Relaxed structures from a DFT study of SiH2Cl2 adsorbed on chlorinated rutile TiO2(110), with 2.6 terminal Cl and 2.6 bridging Cl per nm²

They can include metastable forms and reference structures, such as a clean host or a free molecule. Learned potentials proposed many of the starting structures, and made any amorphous part.

A slab (Cl8H14O75SiTi36), relaxed in r2SCAN+rVV10 with the first 54 atoms held:
134
Lattice="10.9719 0 0 3.3121 10.4601 0 0 0 32" pbc="T T F"
H 0.694 0.504 5
H 3.074 2.247 5
H 5.455 3.991 5
H 7.835 5.734 5
H 10.216 7.477 5
H 12.597 9.221 5
H 6.2 1.511 5.433
O 2.484 1.582 5.391
O 4.865 3.325 5.391
H 8.581 3.255 5.433
H 10.962 4.998 5.433
O 7.245 5.068 5.391
H 2.371 6.741 5.433
O 9.626 6.812 5.391
H 4.751 8.485 5.433
O 12.007 8.555 5.391
H 7.132 10.228 5.433
O 3.415 10.299 5.391
O 6.676 0.872 6.001
O 9.057 2.615 6.001
O 11.438 4.358 6.001
O 2.846 6.102 6.001
O 5.227 7.845 6.001
O 7.608 9.588 6.001
Ti 0 0 7.27
Ti 5.486 0 7.27
O 9.032 0.152 7.27
O 4.321 1.591 7.27
Ti 2.381 1.743 7.27
Ti 7.867 1.743 7.27
O 11.413 1.895 7.27
O 6.701 3.335 7.27
Ti 4.761 3.487 7.27
Ti 10.247 3.487 7.27
O 2.821 3.639 7.27
O 9.082 5.078 7.27
Ti 1.656 5.23 7.27
Ti 7.142 5.23 7.27
O 5.202 5.382 7.27
O 11.463 6.821 7.27
Ti 4.037 6.973 7.27
Ti 9.523 6.973 7.27
O 7.583 7.125 7.27
O 2.871 8.565 7.27
Ti 6.417 8.717 7.27
Ti 11.903 8.717 7.27
O 9.963 8.869 7.27
O 5.252 10.308 7.27
O 6.676 0.872 8.538
O 9.057 2.615 8.538
O 11.438 4.358 8.538
O 2.846 6.102 8.538
O 5.227 7.845 8.538
O 7.608 9.588 8.538
O 0.032 0.003 9.275
O 2.411 1.741 9.307
O 4.761 3.456 9.293
O 7.163 5.218 9.275
O 9.547 6.971 9.283
O 11.915 8.707 9.275
Ti 5.906 4.308 10.443
Ti 13.113 9.578 10.374
O 8.629 0.711 10.531
Ti 1.288 0.923 10.508
O 10.998 2.452 10.54
Ti 9.071 2.621 10.548
O 7.138 2.752 10.544
O 2.417 4.202 10.543
O 9.504 4.489 10.54
O 4.802 5.947 10.527
Ti 8.359 6.117 10.479
O 11.894 6.247 10.531
O 7.181 7.688 10.531
O 3.299 7.993 10.531
O 9.565 9.438 10.543
Ti 7.609 9.589 10.529
O 5.688 9.732 10.542
Ti 6.696 0.85 10.57
O 4.764 1.009 10.571
Ti 11.463 4.346 10.596
Ti 2.859 6.096 10.553
Ti 10.673 7.781 10.599
Ti 3.597 2.618 10.727
Ti 5.235 7.834 10.651
O 4.8 3.5 11.831
O 7.168 5.218 11.769
O 9.534 6.962 11.808
O 11.927 8.721 11.797
O 3.308 10.443 11.803
O 2.384 1.721 11.854
O 11.462 4.359 12.502
O 2.855 6.1 12.493
O 5.229 7.849 12.543
O 7.606 9.568 12.508
O 6.714 0.874 12.577
O 9.071 2.587 12.568
Ti 7.163 5.228 13.538
Ti 11.887 8.723 13.601
Ti 3.324 10.445 13.586
Ti 7.892 1.758 13.685
O 6.748 3.345 13.83
O 9.084 5.08 13.826
O 5.263 5.396 13.775
Ti 3.941 6.899 13.803
O 7.584 7.085 13.827
Ti 6.471 8.74 13.827
O 9.989 8.86 13.829
O 5.219 10.274 13.85
O 9.045 0.136 13.87
O 4.351 1.602 13.869
O 11.41 1.861 13.855
O 2.858 3.603 13.86
Ti 10.405 3.573 13.864
O 11.473 6.857 13.863
O 2.862 8.574 13.861
Ti 8.687 10.399 13.87
Ti 2.386 1.733 14.042
Ti 4.79 3.517 14.017
Ti 1.696 5.233 13.956
Ti 9.535 6.954 14.034
O 11.478 4.371 15.034
O 2.878 6.093 15.012
O 7.592 9.563 14.998
Cl 9.073 2.701 15.64
Cl 6.682 0.782 15.657
Cl 5.271 7.774 15.661
H 11.864 8.581 15.773
Cl 4.922 3.717 16.223
Cl 2.341 1.662 16.25
Cl 9.479 6.964 16.264
Cl 13.971 10.248 16.72
Si 12.436 8.939 17.094
H 11.432 9.595 17.938
Cl 13.129 7.255 17.962

A slab (Cl8H14O75SiTi36), relaxed in r2SCAN+rVV10 with the first 54 atoms held:
134
Lattice="10.9719 0 0 3.3121 10.4601 0 0 0 32" pbc="T T F"
H 0.694 0.504 5
H 3.074 2.247 5
H 5.455 3.991 5
H 7.835 5.734 5
H 10.216 7.477 5
H 12.597 9.221 5
H 6.2 1.511 5.433
O 2.484 1.582 5.391
O 4.865 3.325 5.391
H 8.581 3.255 5.433
H 10.962 4.998 5.433
O 7.245 5.068 5.391
H 2.371 6.741 5.433
O 9.626 6.812 5.391
H 4.751 8.485 5.433
O 12.007 8.555 5.391
H 7.132 10.228 5.433
O 3.415 10.299 5.391
O 6.676 0.872 6.001
O 9.057 2.615 6.001
O 11.438 4.358 6.001
O 2.846 6.102 6.001
O 5.227 7.845 6.001
O 7.608 9.588 6.001
Ti 0 0 7.27
Ti 5.486 0 7.27
O 9.032 0.152 7.27
O 4.321 1.591 7.27
Ti 2.381 1.743 7.27
Ti 7.867 1.743 7.27
O 11.413 1.895 7.27
O 6.701 3.335 7.27
Ti 4.761 3.487 7.27
Ti 10.247 3.487 7.27
O 2.821 3.639 7.27
O 9.082 5.078 7.27
Ti 1.656 5.23 7.27
Ti 7.142 5.23 7.27
O 5.202 5.382 7.27
O 11.463 6.821 7.27
Ti 4.037 6.973 7.27
Ti 9.523 6.973 7.27
O 7.583 7.125 7.27
O 2.871 8.565 7.27
Ti 6.417 8.717 7.27
Ti 11.903 8.717 7.27
O 9.963 8.869 7.27
O 5.252 10.308 7.27
O 6.676 0.872 8.538
O 9.057 2.615 8.538
O 11.438 4.358 8.538
O 2.846 6.102 8.538
O 5.227 7.845 8.538
O 7.608 9.588 8.538
O 2.414 1.742 9.301
O 4.762 3.455 9.293
O 7.164 5.218 9.274
O 9.551 6.972 9.288
O 11.911 8.704 9.283
O 3.34 10.458 9.271
Ti 5.909 4.309 10.442
Ti 13.11 9.573 10.377
O 8.628 0.709 10.53
Ti 1.29 0.924 10.496
O 10.999 2.453 10.536
Ti 9.071 2.621 10.548
O 7.138 2.751 10.545
O 2.418 4.202 10.54
O 9.504 4.489 10.542
O 4.801 5.946 10.524
Ti 8.364 6.12 10.476
O 11.895 6.248 10.534
O 7.182 7.688 10.529
O 3.298 7.992 10.533
O 9.566 9.437 10.544
Ti 7.611 9.591 10.527
O 5.689 9.732 10.541
Ti 6.698 0.848 10.573
O 4.765 1.009 10.571
Ti 11.464 4.346 10.593
Ti 2.857 6.095 10.553
Ti 5.236 7.832 10.644
Ti 10.677 7.786 10.619
Ti 3.6 2.619 10.728
O 2.383 1.721 11.848
O 4.8 3.5 11.832
O 7.165 5.216 11.765
O 9.532 6.962 11.814
O 11.925 8.721 11.829
O 14.278 10.449 11.78
O 11.468 4.362 12.499
O 2.851 6.097 12.495
O 5.233 7.841 12.537
O 7.619 9.57 12.506
O 6.717 0.866 12.58
O 9.07 2.581 12.563
Ti 7.163 5.223 13.533
Ti 11.899 8.72 13.647
Ti 3.33 10.45 13.556
Ti 7.89 1.755 13.686
O 11.415 1.862 13.834
O 6.749 3.342 13.832
Ti 10.404 3.575 13.85
O 9.082 5.07 13.81
O 5.263 5.394 13.782
Ti 3.942 6.892 13.797
O 7.576 7.083 13.811
O 2.884 8.58 13.842
Ti 6.483 8.736 13.796
O 5.223 10.274 13.825
O 9.057 0.137 13.883
O 4.346 1.599 13.872
O 2.856 3.597 13.866
O 11.469 6.852 13.887
O 9.995 8.855 13.865
Ti 8.697 10.397 13.898
Ti 2.385 1.726 14.035
Ti 4.787 3.511 14.021
Ti 1.697 5.231 13.965
Ti 9.533 6.949 14.043
O 11.474 4.364 15.031
O 2.884 6.09 15.015
O 7.586 9.556 14.997
Cl 9.094 2.679 15.633
Cl 6.67 0.807 15.659
Cl 5.261 7.798 15.656
H 10.887 0.048 15.935
Cl 4.906 3.704 16.227
Cl 2.297 1.619 16.256
Cl 9.379 6.885 16.255
Cl 12.177 8.577 16.532
Si 13.701 9.83 17.153
H 3.749 9.025 17.829
Cl 9.639 0.736 18.441

A slab (Cl8H14O75SiTi36), relaxed in r2SCAN+rVV10 with the first 54 atoms held:
134
Lattice="10.9719 0 0 3.3121 10.4601 0 0 0 32" pbc="T T F"
H 0.694 0.504 5
H 3.074 2.247 5
H 5.455 3.991 5
H 7.835 5.734 5
H 10.216 7.477 5
H 12.597 9.221 5
H 6.2 1.511 5.433
O 2.484 1.582 5.391
O 4.865 3.325 5.391
H 8.581 3.255 5.433
H 10.962 4.998 5.433
O 7.245 5.068 5.391
H 2.371 6.741 5.433
O 9.626 6.812 5.391
H 4.751 8.485 5.433
O 12.007 8.555 5.391
H 7.132 10.228 5.433
O 3.415 10.299 5.391
O 6.676 0.872 6.001
O 9.057 2.615 6.001
O 11.438 4.358 6.001
O 2.846 6.102 6.001
O 5.227 7.845 6.001
O 7.608 9.588 6.001
Ti 0 0 7.27
Ti 5.486 0 7.27
O 9.032 0.152 7.27
O 4.321 1.591 7.27
Ti 2.381 1.743 7.27
Ti 7.867 1.743 7.27
O 11.413 1.895 7.27
O 6.701 3.335 7.27
Ti 4.761 3.487 7.27
Ti 10.247 3.487 7.27
O 2.821 3.639 7.27
O 9.082 5.078 7.27
Ti 1.656 5.23 7.27
Ti 7.142 5.23 7.27
O 5.202 5.382 7.27
O 11.463 6.821 7.27
Ti 4.037 6.973 7.27
Ti 9.523 6.973 7.27
O 7.583 7.125 7.27
O 2.871 8.565 7.27
Ti 6.417 8.717 7.27
Ti 11.903 8.717 7.27
O 9.963 8.869 7.27
O 5.252 10.308 7.27
O 6.676 0.872 8.538
O 9.057 2.615 8.538
O 11.438 4.358 8.538
O 2.846 6.102 8.538
O 5.227 7.845 8.538
O 7.608 9.588 8.538
O 0.031 0.004 9.276
O 2.409 1.74 9.307
O 4.761 3.456 9.293
O 7.163 5.218 9.275
O 9.546 6.972 9.283
O 11.915 8.708 9.276
Ti 5.907 4.309 10.443
Ti 13.113 9.58 10.377
O 8.629 0.711 10.533
Ti 1.287 0.924 10.51
O 10.998 2.452 10.542
O 7.138 2.753 10.544
O 2.417 4.203 10.543
O 9.504 4.49 10.54
O 4.802 5.948 10.528
Ti 8.359 6.12 10.48
O 11.895 6.247 10.531
O 7.18 7.688 10.533
O 3.299 7.993 10.53
O 9.565 9.438 10.543
Ti 7.608 9.591 10.53
O 5.687 9.732 10.542
Ti 6.695 0.85 10.571
O 4.763 1.009 10.571
Ti 9.07 2.623 10.55
Ti 11.463 4.346 10.596
Ti 2.858 6.097 10.552
Ti 10.673 7.783 10.598
Ti 3.596 2.619 10.726
Ti 5.233 7.835 10.651
O 4.8 3.5 11.83
O 7.167 5.22 11.768
O 9.535 6.962 11.807
O 11.927 8.72 11.797
O 3.31 10.44 11.807
O 2.384 1.722 11.855
O 11.462 4.361 12.502
O 2.854 6.102 12.494
O 5.224 7.853 12.546
O 7.605 9.57 12.508
O 6.711 0.876 12.575
O 9.071 2.59 12.567
Ti 7.162 5.229 13.538
Ti 11.884 8.725 13.601
Ti 3.324 10.446 13.592
Ti 7.891 1.757 13.685
O 6.748 3.348 13.826
O 9.083 5.08 13.822
O 5.261 5.398 13.773
Ti 3.942 6.896 13.801
O 7.584 7.087 13.826
Ti 6.473 8.743 13.824
O 9.986 8.861 13.829
O 9.044 0.14 13.862
O 4.35 1.604 13.868
O 11.41 1.863 13.855
O 2.859 3.607 13.859
Ti 10.403 3.573 13.862
O 11.474 6.861 13.866
O 2.856 8.572 13.874
O 5.22 10.276 13.854
Ti 8.69 10.401 13.877
Ti 2.387 1.736 14.041
Ti 4.791 3.515 14.014
Ti 1.696 5.232 13.957
Ti 9.535 6.952 14.034
O 11.476 4.373 15.034
O 2.874 6.097 15.017
O 7.59 9.565 15
Cl 9.072 2.702 15.64
Cl 6.681 0.787 15.654
Cl 5.277 7.765 15.663
H 11.782 8.737 15.785
Cl 4.93 3.721 16.221
Cl 2.351 1.677 16.25
Cl 9.486 6.95 16.261
Cl 14.024 10.265 16.66
Si 12.63 8.798 17.004
H 13.298 7.52 17.269
Cl 11.443 9.348 18.542

A slab (Cl8H14O75SiTi36), relaxed in r2SCAN+rVV10 with the first 54 atoms held:
134
Lattice="10.9719 0 0 3.3121 10.4601 0 0 0 32" pbc="T T F"
H 0.694 0.504 5
H 3.074 2.247 5
H 5.455 3.991 5
H 7.835 5.734 5
H 10.216 7.477 5
H 12.597 9.221 5
H 6.2 1.511 5.433
O 2.484 1.582 5.391
O 4.865 3.325 5.391
H 8.581 3.255 5.433
H 10.962 4.998 5.433
O 7.245 5.068 5.391
H 2.371 6.741 5.433
O 9.626 6.812 5.391
H 4.751 8.485 5.433
O 12.007 8.555 5.391
H 7.132 10.228 5.433
O 3.415 10.299 5.391
O 6.676 0.872 6.001
O 9.057 2.615 6.001
O 11.438 4.358 6.001
O 2.846 6.102 6.001
O 5.227 7.845 6.001
O 7.608 9.588 6.001
Ti 0 0 7.27
Ti 5.486 0 7.27
O 9.032 0.152 7.27
O 4.321 1.591 7.27
Ti 2.381 1.743 7.27
Ti 7.867 1.743 7.27
O 11.413 1.895 7.27
O 6.701 3.335 7.27
Ti 4.761 3.487 7.27
Ti 10.247 3.487 7.27
O 2.821 3.639 7.27
O 9.082 5.078 7.27
Ti 1.656 5.23 7.27
Ti 7.142 5.23 7.27
O 5.202 5.382 7.27
O 11.463 6.821 7.27
Ti 4.037 6.973 7.27
Ti 9.523 6.973 7.27
O 7.583 7.125 7.27
O 2.871 8.565 7.27
Ti 6.417 8.717 7.27
Ti 11.903 8.717 7.27
O 9.963 8.869 7.27
O 5.252 10.308 7.27
O 6.676 0.872 8.538
O 9.057 2.615 8.538
O 11.438 4.358 8.538
O 2.846 6.102 8.538
O 5.227 7.845 8.538
O 7.608 9.588 8.538
O 0.039 0.006 9.297
O 2.421 1.752 9.333
O 4.757 3.45 9.33
O 7.152 5.205 9.301
O 9.546 6.964 9.308
O 11.908 8.7 9.304
Ti 8.317 6.077 10.438
Ti 13.138 9.604 10.405
Ti 1.294 0.927 10.506
Ti 6.685 0.863 10.533
Ti 9.072 2.611 10.479
Ti 5.883 4.294 10.497
Ti 11.454 4.352 10.527
O 4.796 5.942 10.545
Ti 2.861 6.098 10.488
O 7.181 7.676 10.548
Ti 10.715 7.829 10.5
O 3.295 7.995 10.53
O 9.571 9.426 10.545
Ti 7.618 9.579 10.488
O 8.638 0.715 10.555
O 4.763 1.008 10.588
O 11.003 2.457 10.563
O 7.144 2.754 10.581
O 2.409 4.205 10.586
O 9.508 4.5 10.554
O 11.883 6.246 10.55
Ti 5.233 7.838 10.592
O 5.684 9.728 10.562
Ti 3.592 2.611 10.725
O 7.182 5.21 11.808
O 11.932 8.71 11.834
O 14.267 10.444 11.817
O 2.382 1.714 11.884
O 4.793 3.5 11.878
O 9.542 6.961 11.862
O 2.849 6.137 12.517
O 7.627 9.563 12.516
O 6.72 0.862 12.609
O 9.108 2.629 12.648
O 11.425 4.358 12.591
O 5.2 7.831 12.57
Ti 7.153 5.22 13.575
Ti 11.901 8.733 13.61
Ti 3.328 10.452 13.585
Ti 7.859 1.734 13.717
Ti 9.533 6.961 13.685
Ti 10.334 3.522 13.808
Ti 1.763 5.288 13.826
O 5.265 5.397 13.819
Ti 3.985 6.928 13.838
O 7.576 7.084 13.825
Ti 6.472 8.745 13.763
O 5.209 10.269 13.804
O 9.053 0.132 13.917
O 4.345 1.604 13.887
O 11.405 1.876 13.877
O 6.746 3.338 13.858
O 2.829 3.599 13.884
O 9.092 5.088 13.912
O 11.459 6.854 13.936
O 2.854 8.589 13.938
O 9.996 8.854 13.881
Ti 8.687 10.378 13.899
Ti 2.397 1.717 13.994
Ti 4.785 3.498 14.012
O 2.876 6.042 15.008
O 7.566 9.562 15.001
O 11.544 4.441 15.258
Cl 6.687 0.785 15.678
Cl 9.108 2.654 15.664
Cl 5.246 7.822 15.683
Cl 2.27 1.494 16.231
Cl 4.943 3.662 16.236
Cl 8.976 7.117 16.389
Si 12.072 4.593 16.805
H 10.172 6.904 16.912
H 2.478 4.174 16.989
Cl 12.07 6.611 17.378
Cl 10.847 3.709 18.154

A slab (Cl8H14O75SiTi36, net moment 2 μB), relaxed in r2SCAN+rVV10 with the first 54 atoms held:
134
Lattice="10.9719 0 0 3.3121 10.4601 0 0 0 32" pbc="T T F"
H 0.694 0.504 5
H 3.074 2.247 5
H 5.455 3.991 5
H 7.835 5.734 5
H 10.216 7.477 5
H 12.597 9.221 5
H 6.2 1.511 5.433
O 2.484 1.582 5.391
O 4.865 3.325 5.391
H 8.581 3.255 5.433
H 10.962 4.998 5.433
O 7.245 5.068 5.391
H 2.371 6.741 5.433
O 9.626 6.812 5.391
H 4.751 8.485 5.433
O 12.007 8.555 5.391
H 7.132 10.228 5.433
O 3.415 10.299 5.391
O 6.676 0.872 6.001
O 9.057 2.615 6.001
O 11.438 4.358 6.001
O 2.846 6.102 6.001
O 5.227 7.845 6.001
O 7.608 9.588 6.001
Ti 0 0 7.27
Ti 5.486 0 7.27
O 9.032 0.152 7.27
O 4.321 1.591 7.27
Ti 2.381 1.743 7.27
Ti 7.867 1.743 7.27
O 11.413 1.895 7.27
O 6.701 3.335 7.27
Ti 4.761 3.487 7.27
Ti 10.247 3.487 7.27
O 2.821 3.639 7.27
O 9.082 5.078 7.27
Ti 1.656 5.23 7.27
Ti 7.142 5.23 7.27
O 5.202 5.382 7.27
O 11.463 6.821 7.27
Ti 4.037 6.973 7.27
Ti 9.523 6.973 7.27
O 7.583 7.125 7.27
O 2.871 8.565 7.27
Ti 6.417 8.717 7.27
Ti 11.903 8.717 7.27
O 9.963 8.869 7.27
O 5.252 10.308 7.27
O 6.676 0.872 8.538
O 9.057 2.615 8.538
O 11.438 4.358 8.538
O 2.846 6.102 8.538
O 5.227 7.845 8.538
O 7.608 9.588 8.538
O 0.033 0.013 9.295
O 2.418 1.754 9.332
O 4.756 3.455 9.329
O 7.15 5.209 9.299
O 9.542 6.968 9.307
O 11.906 8.707 9.303
Ti 8.315 6.079 10.437
Ti 13.139 9.604 10.405
Ti 1.296 0.924 10.509
Ti 6.687 0.865 10.526
Ti 9.074 2.612 10.473
Ti 5.882 4.293 10.5
Ti 11.45 4.35 10.52
O 4.796 5.942 10.549
Ti 2.856 6.096 10.488
O 11.881 6.254 10.549
O 7.181 7.676 10.549
Ti 10.715 7.828 10.5
O 3.292 8.001 10.534
Ti 7.621 9.584 10.488
O 8.638 0.714 10.559
O 4.758 1.012 10.594
O 11.005 2.457 10.569
O 7.14 2.759 10.582
O 2.411 4.206 10.587
O 9.503 4.505 10.559
Ti 5.232 7.837 10.595
O 9.569 9.425 10.553
O 5.68 9.733 10.559
Ti 3.59 2.613 10.723
O 7.179 5.215 11.81
O 11.929 8.715 11.835
O 14.265 10.447 11.819
O 2.38 1.718 11.886
O 4.791 3.503 11.88
O 9.541 6.963 11.864
O 2.845 6.138 12.521
O 7.621 9.566 12.519
O 6.718 0.866 12.615
O 11.424 4.363 12.596
O 5.201 7.834 12.573
O 9.106 2.63 12.651
Ti 7.15 5.224 13.576
Ti 11.897 8.738 13.611
Ti 3.324 10.456 13.586
Ti 7.855 1.739 13.721
Ti 9.531 6.964 13.685
Ti 10.33 3.524 13.805
Ti 1.756 5.291 13.831
O 5.263 5.401 13.819
Ti 3.98 6.931 13.835
O 7.575 7.088 13.828
Ti 6.47 8.75 13.768
O 5.206 10.271 13.808
O 9.051 0.134 13.921
O 4.343 1.608 13.888
O 11.404 1.879 13.879
O 6.744 3.342 13.86
O 2.828 3.602 13.886
O 9.091 5.092 13.913
O 11.457 6.858 13.94
O 2.853 8.591 13.938
O 9.993 8.857 13.881
Ti 8.686 10.383 13.896
Ti 2.395 1.721 13.994
Ti 4.781 3.503 14.011
O 2.875 6.047 15.008
O 7.566 9.566 15.002
O 11.543 4.444 15.262
Cl 6.683 0.788 15.68
Cl 9.107 2.659 15.667
Cl 5.243 7.824 15.684
Cl 2.272 1.498 16.231
Cl 4.941 3.665 16.235
Cl 8.976 7.12 16.391
Si 12.071 4.594 16.809
H 10.171 6.907 16.915
H 2.479 4.178 16.991
Cl 12.068 6.612 17.385
Cl 10.851 3.704 18.157
